Relaxed structures: Pm-3m Mg3NF3(100) on P-42m AgIn5Se8(001)

4 cells of Mg3NF3(100) on 2 of AgIn5Se8(001), with [011] along [010]; the film is strained by −1.8% and −1.8% in the plane and +1.1% along its normal. The learned potential PET-MAD placed the film on the substrate, for up to three pairs of terminations. DFT then relaxed up to 6 Å on each side of the interface, with the rest of the substrate held and the rest of the film rigid, and the same atoms of each slab alone.

The interface (4 Ag, 60 F, 20 In, 60 Mg, 20 N and 32 Se atoms), relaxed in r2SCAN+rVV10:
196
Lattice="0 5.8092 0 -11.6184 0 0 0 0 57.6" pbc="T T F"
Ag -0.003 0.003 7.212
Se -7.252 1.457 7.349
Se -4.375 4.37 7.344
Se -1.731 1.735 7.409
Se -9.887 4.085 7.408
In -8.605 0.021 8.907
In -5.807 2.91 8.851
In -3.013 5.795 8.904
In -11.617 2.909 8.953
Se -10.284 1.287 10.582
Se -4.516 1.35 10.604
Se -7.105 4.465 10.606
Se -1.339 4.527 10.582
In -8.714 2.905 11.915
In -2.905 2.905 11.915
Se -7.115 1.306 13.222
Se -1.306 1.306 13.222
Se -10.313 4.504 13.222
Se -4.504 4.504 13.222
In -8.714 0 14.904
In -2.905 0 14.904
In -5.809 2.905 14.904
In 0 2.905 14.904
Se -10.017 1.601 16.419
Se -4.208 1.601 16.419
Se -7.41 4.208 16.419
Se -1.601 4.208 16.419
Ag -5.809 0 17.782
Ag 0 0 17.782
Se -7.41 1.601 19.145
Se -1.601 1.601 19.145
Se -10.017 4.208 19.145
Se -4.208 4.208 19.145
In -8.714 0 20.66
In -2.905 0 20.66
In -5.809 2.905 20.66
In 0 2.905 20.66
Se -10.313 1.306 22.342
Se -4.504 1.306 22.342
Se -7.115 4.504 22.342
Se -1.306 4.504 22.342
In -8.714 2.905 23.649
In -2.905 2.905 23.649
Se -7.137 1.284 24.991
Se -1.308 1.337 24.969
Se -10.32 4.463 24.967
Se -4.487 4.516 24.996
In -5.812 2.895 26.629
In -8.792 0.003 26.661
In -0.005 2.895 26.708
In -2.839 5.794 26.667
Se -4.061 1.747 28.145
Se -7.548 4.067 28.142
Se -10.164 1.452 28.184
Se -1.406 4.396 28.183
Ag -5.808 0.004 28.54
F -8.728 2.859 31.05
F -5.82 2.878 30.985
F -2.916 2.898 31.05
F -0.012 2.878 31.016
F -8.712 5.769 31.001
F -5.819 5.782 30.969
F -2.933 5.793 31.002
Mg -10.19 1.415 31.072
Mg -4.328 1.467 31.102
Mg -7.314 4.288 31.099
Mg -1.456 4.338 31.072
F -0.012 5.781 31.055
Mg -8.733 2.87 33.15
Mg -5.822 2.877 33.147
Mg -0.012 2.877 33.127
Mg -8.73 5.781 33.136
Mg -2.913 5.783 33.137
Mg -0.012 5.781 33.138
N -10.179 1.421 33.161
F -7.269 1.421 33.164
N -4.372 1.426 33.16
F -1.469 1.427 33.177
Mg -2.91 2.884 33.152
F -10.175 4.327 33.175
N -7.271 4.328 33.159
F -4.374 4.333 33.164
N -1.465 4.333 33.161
Mg -5.822 5.782 33.155
Mg -10.183 1.423 35.272
Mg -4.367 1.424 35.276
F -8.723 2.875 35.274
F -5.822 2.877 35.273
F -2.92 2.879 35.275
F -0.013 2.877 35.276
Mg -7.277 4.329 35.276
Mg -1.46 4.331 35.272
F -8.723 5.781 35.274
F -5.822 5.781 35.273
F -2.92 5.782 35.274
F -0.012 5.781 35.279
N -10.179 1.424 37.393
F -7.274 1.424 37.393
N -4.37 1.424 37.393
F -1.465 1.424 37.393
Mg -8.726 2.877 37.393
Mg -5.822 2.877 37.393
Mg -2.917 2.877 37.393
Mg -0.013 2.877 37.393
F -10.179 4.329 37.393
N -7.274 4.329 37.393
F -4.37 4.329 37.393
N -1.465 4.329 37.393
Mg -8.726 5.781 37.393
Mg -5.822 5.781 37.393
Mg -2.917 5.781 37.393
Mg -0.013 5.781 37.393
Mg -10.179 1.424 39.508
Mg -4.37 1.424 39.508
F -8.726 2.877 39.508
F -5.822 2.877 39.508
F -2.917 2.877 39.508
F -0.013 2.877 39.508
Mg -7.274 4.329 39.508
Mg -1.465 4.329 39.508
F -8.726 5.781 39.508
F -5.822 5.781 39.508
F -2.917 5.781 39.508
F -0.013 5.781 39.508
N -10.179 1.424 41.623
F -7.274 1.424 41.623
N -4.37 1.424 41.623
F -1.465 1.424 41.623
Mg -8.726 2.877 41.623
Mg -5.822 2.877 41.623
Mg -2.917 2.877 41.623
Mg -0.013 2.877 41.623
F -10.179 4.329 41.623
N -7.274 4.329 41.623
F -4.37 4.329 41.623
N -1.465 4.329 41.623
Mg -8.726 5.781 41.623
Mg -5.822 5.781 41.623
Mg -2.917 5.781 41.623
Mg -0.013 5.781 41.623
Mg -10.179 1.424 43.737
Mg -4.37 1.424 43.737
F -8.726 2.877 43.737
F -5.822 2.877 43.737
F -2.917 2.877 43.737
F -0.013 2.877 43.737
Mg -7.274 4.329 43.737
Mg -1.465 4.329 43.737
F -8.726 5.781 43.737
F -5.822 5.781 43.737
F -2.917 5.781 43.737
F -0.013 5.781 43.737
F -7.279 1.423 45.843
F -1.47 1.423 45.843
F -10.183 4.327 45.843
F -4.374 4.327 45.843
N -10.181 1.424 45.852
N -4.372 1.424 45.852
Mg -8.729 2.877 45.86
Mg -5.825 2.875 45.859
Mg -2.92 2.877 45.86
Mg -0.016 2.875 45.859
N -7.276 4.329 45.852
N -1.467 4.329 45.852
Mg -8.73 5.779 45.859
Mg -5.824 5.782 45.86
Mg -2.92 5.779 45.859
Mg -0.015 5.782 45.86
Mg -10.183 1.423 47.98
Mg -4.373 1.423 47.98
F -8.73 2.876 47.973
F -5.827 2.874 47.973
F -2.921 2.876 47.973
F -0.018 2.874 47.973
Mg -7.278 4.328 47.98
Mg -1.469 4.328 47.98
F -8.731 5.778 47.973
F -5.826 5.781 47.973
F -2.922 5.778 47.973
F -0.017 5.781 47.973
N -10.185 1.423 50.082
N -4.376 1.423 50.082
Mg -8.732 2.876 50.142
Mg -5.828 2.875 50.139
Mg -2.923 2.876 50.142
Mg -0.019 2.875 50.139
N -7.28 4.327 50.082
N -1.471 4.327 50.082
Mg -8.733 5.78 50.139
Mg -5.828 5.78 50.142
Mg -2.923 5.78 50.139
Mg -0.019 5.78 50.142
F -7.279 1.422 50.402
F -1.469 1.422 50.402
F -10.183 4.327 50.402
F -4.374 4.327 50.402

The strained slab of Pm-3m Mg3NF3(100) alone (60 F, 60 Mg and 20 N atoms), relaxed in r2SCAN+rVV10:
140
Lattice="0 5.8092 0 -11.6184 0 0 0 0 33.6" pbc="T T F"
F -8.727 2.877 7.09
F -5.821 2.875 7.09
F -2.917 2.876 7.09
F -0.012 2.874 7.09
F -8.727 5.777 7.09
F -5.821 5.779 7.09
F -2.917 5.778 7.09
F -0.012 5.78 7.09
Mg -10.178 1.423 7.192
Mg -4.369 1.423 7.192
Mg -7.273 4.327 7.192
Mg -1.464 4.327 7.192
N -10.178 1.423 9.249
N -4.368 1.423 9.249
Mg -8.725 2.875 9.231
Mg -5.821 2.875 9.231
Mg -2.916 2.875 9.231
Mg -0.012 2.875 9.231
N -7.273 4.327 9.249
N -1.464 4.327 9.249
Mg -8.725 5.779 9.231
Mg -5.821 5.779 9.231
Mg -2.916 5.779 9.231
Mg -0.011 5.779 9.231
F -7.273 1.423 9.257
F -1.464 1.423 9.256
F -10.178 4.327 9.256
F -4.368 4.327 9.256
Mg -10.177 1.423 11.363
Mg -4.368 1.423 11.363
F -8.725 2.876 11.357
F -5.82 2.875 11.357
F -2.915 2.875 11.357
F -0.01 2.876 11.357
Mg -7.272 4.327 11.363
Mg -1.463 4.327 11.363
F -8.725 5.779 11.357
F -5.82 5.78 11.357
F -2.916 5.78 11.357
F -0.01 5.779 11.357
N -10.176 1.423 13.479
F -7.271 1.423 13.479
N -4.367 1.423 13.479
F -1.462 1.423 13.479
Mg -8.724 2.876 13.479
Mg -5.819 2.876 13.479
Mg -2.914 2.876 13.479
Mg -0.01 2.876 13.479
F -10.176 4.328 13.479
N -7.271 4.328 13.479
F -4.367 4.328 13.479
N -1.462 4.328 13.479
Mg -8.724 5.78 13.479
Mg -5.819 5.78 13.479
Mg -2.914 5.78 13.479
Mg -0.01 5.78 13.479
Mg -10.176 1.423 15.594
Mg -4.367 1.423 15.594
F -8.724 2.876 15.594
F -5.819 2.876 15.594
F -2.914 2.876 15.594
F -0.01 2.876 15.594
Mg -7.271 4.328 15.594
Mg -1.462 4.328 15.594
F -8.724 5.78 15.594
F -5.819 5.78 15.594
F -2.914 5.78 15.594
F -0.01 5.78 15.594
N -10.176 1.423 17.708
F -7.271 1.423 17.708
N -4.367 1.423 17.708
F -1.462 1.423 17.708
Mg -8.724 2.876 17.708
Mg -5.819 2.876 17.708
Mg -2.914 2.876 17.708
Mg -0.01 2.876 17.708
F -10.176 4.328 17.708
N -7.271 4.328 17.708
F -4.367 4.328 17.708
N -1.462 4.328 17.708
Mg -8.724 5.78 17.708
Mg -5.819 5.78 17.708
Mg -2.914 5.78 17.708
Mg -0.01 5.78 17.708
Mg -10.176 1.423 19.823
Mg -4.367 1.423 19.823
F -8.724 2.876 19.823
F -5.819 2.876 19.823
F -2.914 2.876 19.823
F -0.01 2.876 19.823
Mg -7.271 4.328 19.823
Mg -1.462 4.328 19.823
F -8.724 5.78 19.823
F -5.819 5.78 19.823
F -2.914 5.78 19.823
F -0.01 5.78 19.823
N -10.178 1.423 21.937
F -7.276 1.422 21.928
N -4.369 1.423 21.937
F -1.467 1.422 21.928
Mg -8.726 2.877 21.945
Mg -5.822 2.873 21.944
Mg -2.917 2.877 21.945
Mg -0.013 2.873 21.944
F -10.181 4.326 21.928
N -7.273 4.327 21.937
F -4.371 4.326 21.928
N -1.464 4.327 21.937
Mg -8.727 5.778 21.944
Mg -5.821 5.781 21.945
Mg -2.918 5.778 21.944
Mg -0.012 5.781 21.945
Mg -10.18 1.422 24.066
Mg -4.37 1.422 24.066
F -8.728 2.875 24.059
F -5.824 2.873 24.058
F -2.919 2.875 24.059
F -0.015 2.873 24.058
Mg -7.275 4.327 24.066
Mg -1.466 4.327 24.066
F -8.729 5.777 24.058
F -5.823 5.78 24.059
F -2.919 5.777 24.058
F -0.014 5.78 24.059
N -10.182 1.422 26.168
N -4.373 1.422 26.168
Mg -8.73 2.875 26.227
Mg -5.825 2.874 26.224
Mg -2.921 2.875 26.227
Mg -0.016 2.874 26.224
N -7.277 4.326 26.168
N -1.468 4.326 26.168
Mg -8.73 5.779 26.224
Mg -5.825 5.779 26.227
Mg -2.921 5.779 26.224
Mg -0.016 5.779 26.227
F -7.276 1.421 26.487
F -1.467 1.421 26.487
F -10.18 4.326 26.487
F -4.371 4.326 26.487

The interface (4 Ag, 60 F, 20 In, 60 Mg, 20 N and 32 Se atoms), relaxed in r2SCAN+rVV10:
196
Lattice="0 5.8092 0 -11.6184 0 0 0 0 57.6" pbc="T T F"
Ag -0.003 0.003 7.168
Se -7.252 1.457 7.306
Se -4.375 4.37 7.301
Se -1.731 1.735 7.365
Se -9.887 4.085 7.364
In -5.807 2.91 8.807
In -8.605 0.021 8.863
In -11.617 2.909 8.91
In -3.013 5.795 8.86
Se -10.284 1.287 10.539
Se -1.339 4.527 10.539
Se -4.516 1.35 10.56
Se -7.105 4.465 10.562
In -8.714 2.905 11.872
In -2.905 2.905 11.872
Se -7.115 1.306 13.179
Se -1.306 1.306 13.179
Se -10.313 4.504 13.179
Se -4.504 4.504 13.179
In -8.714 0 14.86
In -2.905 0 14.86
In -5.809 2.905 14.86
In 0 2.905 14.86
Se -10.017 1.601 16.375
Se -4.208 1.601 16.375
Se -7.41 4.208 16.375
Se -1.601 4.208 16.375
Ag -5.809 0 17.738
Ag 0 0 17.738
Se -7.41 1.601 19.102
Se -1.601 1.601 19.102
Se -10.017 4.208 19.102
Se -4.208 4.208 19.102
In -8.714 0 20.617
In -2.905 0 20.617
In -5.809 2.905 20.617
In 0 2.905 20.617
Se -10.313 1.306 22.298
Se -4.504 1.306 22.298
Se -7.115 4.504 22.298
Se -1.306 4.504 22.298
In -8.714 2.905 23.605
In -2.905 2.905 23.605
Se -7.128 1.275 24.905
Se -1.296 1.341 24.917
Se -10.32 4.467 24.918
Se -4.488 4.53 24.91
In -5.808 2.898 26.526
In -8.76 0.011 26.588
In -2.85 5.792 26.589
In -11.616 2.902 26.656
Se -10.177 1.419 28.138
Se -4.14 1.679 28.056
Se -7.468 4.128 28.055
Se -1.424 4.393 28.14
Ag -5.773 5.778 29.103
F -11.571 2.853 31.022
Mg -10.128 1.391 31.148
F -8.648 5.746 31.11
F -2.874 5.766 31.115
F -5.761 2.851 31.194
Mg -1.394 4.312 31.157
Mg -4.276 1.428 31.338
Mg -7.246 4.274 31.335
Mg -7.25 1.414 31.401
Mg -1.388 1.404 31.352
N -8.687 2.841 31.407
N -2.834 2.859 31.406
Mg -10.133 4.298 31.353
Mg -4.271 4.287 31.395
N -11.569 5.756 31.388
N -5.76 5.755 31.358
F -10.121 1.388 33.523
F -7.201 1.378 33.467
F -4.317 1.388 33.458
F -1.4 1.401 33.49
Mg -8.711 2.829 33.493
Mg -2.81 2.871 33.492
F -10.12 4.3 33.49
F -7.203 4.312 33.457
F -4.318 4.322 33.466
F -1.398 4.313 33.52
Mg -11.568 5.756 33.478
Mg -5.759 5.754 33.506
Mg -10.121 1.394 35.605
Mg -7.215 1.397 35.619
Mg -4.303 1.399 35.605
Mg -1.398 1.396 35.612
F -11.569 2.85 35.622
N -8.661 2.849 35.61
F -5.759 2.85 35.597
N -2.857 2.85 35.609
Mg -10.121 4.303 35.612
Mg -7.215 4.3 35.605
Mg -4.304 4.302 35.619
Mg -1.397 4.306 35.605
N -11.569 5.754 35.62
F -8.658 5.752 35.61
N -5.759 5.754 35.609
F -2.861 5.756 35.61
F -10.116 1.397 37.732
F -7.211 1.397 37.732
F -4.307 1.397 37.732
F -1.402 1.397 37.732
Mg -8.664 2.849 37.732
Mg -2.854 2.849 37.732
F -10.116 4.302 37.732
F -7.211 4.302 37.732
F -4.307 4.302 37.732
F -1.402 4.302 37.732
Mg -11.568 5.754 37.732
Mg -5.759 5.754 37.732
Mg -10.116 1.397 39.846
Mg -7.211 1.397 39.846
Mg -4.307 1.397 39.846
Mg -1.402 1.397 39.846
F -11.568 2.849 39.846
N -8.664 2.849 39.846
F -5.759 2.849 39.846
N -2.854 2.849 39.846
Mg -10.116 4.302 39.846
Mg -7.211 4.302 39.846
Mg -4.307 4.302 39.846
Mg -1.402 4.302 39.846
N -11.568 5.754 39.846
F -8.664 5.754 39.846
N -5.759 5.754 39.846
F -2.854 5.754 39.846
F -10.116 1.397 41.961
F -7.211 1.397 41.961
F -4.307 1.397 41.961
F -1.402 1.397 41.961
Mg -8.664 2.849 41.961
Mg -2.854 2.849 41.961
F -10.116 4.302 41.961
F -7.211 4.302 41.961
F -4.307 4.302 41.961
F -1.402 4.302 41.961
Mg -11.568 5.754 41.961
Mg -5.759 5.754 41.961
Mg -10.116 1.397 44.076
Mg -7.211 1.397 44.076
Mg -4.307 1.397 44.076
Mg -1.402 1.397 44.076
F -11.568 2.849 44.076
N -8.664 2.849 44.076
F -5.759 2.849 44.076
N -2.854 2.849 44.076
Mg -10.116 4.302 44.076
Mg -7.211 4.302 44.076
Mg -4.307 4.302 44.076
Mg -1.402 4.302 44.076
N -11.568 5.754 44.076
F -8.664 5.754 44.076
N -5.759 5.754 44.076
F -2.854 5.754 44.076
F -10.118 1.397 46.19
F -7.214 1.395 46.19
F -4.309 1.397 46.19
F -1.405 1.395 46.19
Mg -8.665 2.848 46.191
Mg -2.856 2.848 46.191
F -10.118 4.3 46.19
F -7.213 4.301 46.19
F -4.309 4.3 46.19
F -1.404 4.301 46.19
Mg -11.57 5.753 46.191
Mg -5.761 5.753 46.191
Mg -10.12 1.396 48.326
Mg -7.215 1.395 48.325
Mg -4.31 1.396 48.326
Mg -1.406 1.395 48.325
F -11.572 2.848 48.287
N -8.667 2.848 48.3
F -5.762 2.848 48.287
N -2.858 2.848 48.3
Mg -10.12 4.299 48.325
Mg -7.215 4.301 48.326
Mg -4.311 4.299 48.325
Mg -1.406 4.301 48.326
N -11.571 5.752 48.3
F -8.667 5.752 48.287
N -5.762 5.752 48.3
F -2.858 5.752 48.287
F -10.121 1.397 50.441
F -7.216 1.395 50.441
F -4.312 1.397 50.441
F -1.407 1.395 50.441
Mg -8.667 2.847 50.371
Mg -2.858 2.847 50.371
F -10.121 4.3 50.441
F -7.216 4.301 50.441
F -4.312 4.3 50.441
F -1.407 4.301 50.441
Mg -11.571 5.752 50.371
Mg -5.762 5.752 50.371

The strained slab of Pm-3m Mg3NF3(100) alone (60 F, 60 Mg and 20 N atoms), relaxed in r2SCAN+rVV10:
140
Lattice="0 5.8092 0 -11.6184 0 0 0 0 33.6" pbc="T T F"
F -11.564 2.846 7.147
F -5.755 2.846 7.147
F -8.659 5.751 7.147
F -2.85 5.751 7.147
Mg -10.112 1.394 7.391
Mg -7.207 1.394 7.391
Mg -4.303 1.394 7.391
Mg -1.398 1.394 7.391
N -8.659 2.846 7.433
N -2.85 2.846 7.433
Mg -10.112 4.298 7.391
Mg -7.207 4.298 7.391
Mg -4.302 4.298 7.391
Mg -1.398 4.298 7.391
N -11.564 5.75 7.433
N -5.755 5.75 7.433
F -10.111 1.394 9.53
F -7.207 1.393 9.53
F -4.302 1.394 9.53
F -1.397 1.393 9.53
Mg -8.658 2.846 9.539
Mg -2.849 2.846 9.539
F -10.111 4.298 9.53
F -7.206 4.299 9.53
F -4.302 4.298 9.53
F -1.397 4.299 9.53
Mg -11.563 5.751 9.539
Mg -5.754 5.751 9.539
Mg -10.11 1.395 11.66
Mg -7.205 1.395 11.66
Mg -4.301 1.395 11.66
Mg -1.396 1.395 11.66
F -11.562 2.847 11.655
N -8.658 2.847 11.658
F -5.753 2.847 11.655
N -2.848 2.847 11.658
Mg -10.11 4.299 11.66
Mg -7.205 4.299 11.66
Mg -4.301 4.299 11.66
Mg -1.396 4.299 11.66
N -11.562 5.752 11.658
F -8.657 5.752 11.655
N -5.753 5.752 11.658
F -2.848 5.752 11.655
F -10.108 1.395 13.78
F -7.204 1.395 13.78
F -4.299 1.395 13.78
F -1.395 1.395 13.78
Mg -8.656 2.848 13.78
Mg -2.847 2.848 13.78
F -10.108 4.3 13.78
F -7.204 4.3 13.78
F -4.299 4.3 13.78
F -1.395 4.3 13.78
Mg -11.561 5.752 13.78
Mg -5.751 5.752 13.78
Mg -10.108 1.395 15.895
Mg -7.204 1.395 15.895
Mg -4.299 1.395 15.895
Mg -1.395 1.395 15.895
F -11.561 2.848 15.895
N -8.656 2.848 15.895
F -5.751 2.848 15.895
N -2.847 2.848 15.895
Mg -10.108 4.3 15.895
Mg -7.204 4.3 15.895
Mg -4.299 4.3 15.895
Mg -1.395 4.3 15.895
N -11.561 5.752 15.895
F -8.656 5.752 15.895
N -5.751 5.752 15.895
F -2.847 5.752 15.895
F -10.108 1.395 18.009
F -7.204 1.395 18.009
F -4.299 1.395 18.009
F -1.395 1.395 18.009
Mg -8.656 2.848 18.009
Mg -2.847 2.848 18.009
F -10.108 4.3 18.009
F -7.204 4.3 18.009
F -4.299 4.3 18.009
F -1.395 4.3 18.009
Mg -11.561 5.752 18.009
Mg -5.751 5.752 18.009
Mg -10.108 1.395 20.124
Mg -7.204 1.395 20.124
Mg -4.299 1.395 20.124
Mg -1.395 1.395 20.124
F -11.561 2.848 20.124
N -8.656 2.848 20.124
F -5.751 2.848 20.124
N -2.847 2.848 20.124
Mg -10.108 4.3 20.124
Mg -7.204 4.3 20.124
Mg -4.299 4.3 20.124
Mg -1.395 4.3 20.124
N -11.561 5.752 20.124
F -8.656 5.752 20.124
N -5.751 5.752 20.124
F -2.847 5.752 20.124
F -10.11 1.395 22.238
F -7.206 1.393 22.238
F -4.301 1.395 22.238
F -1.397 1.393 22.238
Mg -8.658 2.847 22.239
Mg -2.848 2.847 22.239
F -10.111 4.298 22.238
F -7.206 4.299 22.238
F -4.302 4.298 22.238
F -1.396 4.299 22.238
Mg -11.562 5.751 22.239
Mg -5.753 5.751 22.239
F -11.564 2.846 24.336
N -8.659 2.846 24.348
F -5.755 2.846 24.336
N -2.85 2.846 24.348
N -11.564 5.75 24.348
F -8.659 5.75 24.336
N -5.755 5.75 24.348
F -2.85 5.75 24.336
Mg -10.112 1.395 24.375
Mg -7.208 1.393 24.373
Mg -4.303 1.395 24.375
Mg -1.399 1.393 24.373
Mg -10.112 4.297 24.373
Mg -7.207 4.299 24.375
Mg -4.303 4.297 24.373
Mg -1.398 4.299 24.375
Mg -8.659 2.845 26.419
Mg -2.85 2.845 26.419
Mg -11.564 5.75 26.419
Mg -5.755 5.75 26.419
F -10.113 1.395 26.489
F -7.209 1.393 26.49
F -4.304 1.395 26.489
F -1.4 1.393 26.49
F -10.113 4.298 26.49
F -7.209 4.3 26.489
F -4.304 4.298 26.49
F -1.399 4.3 26.489
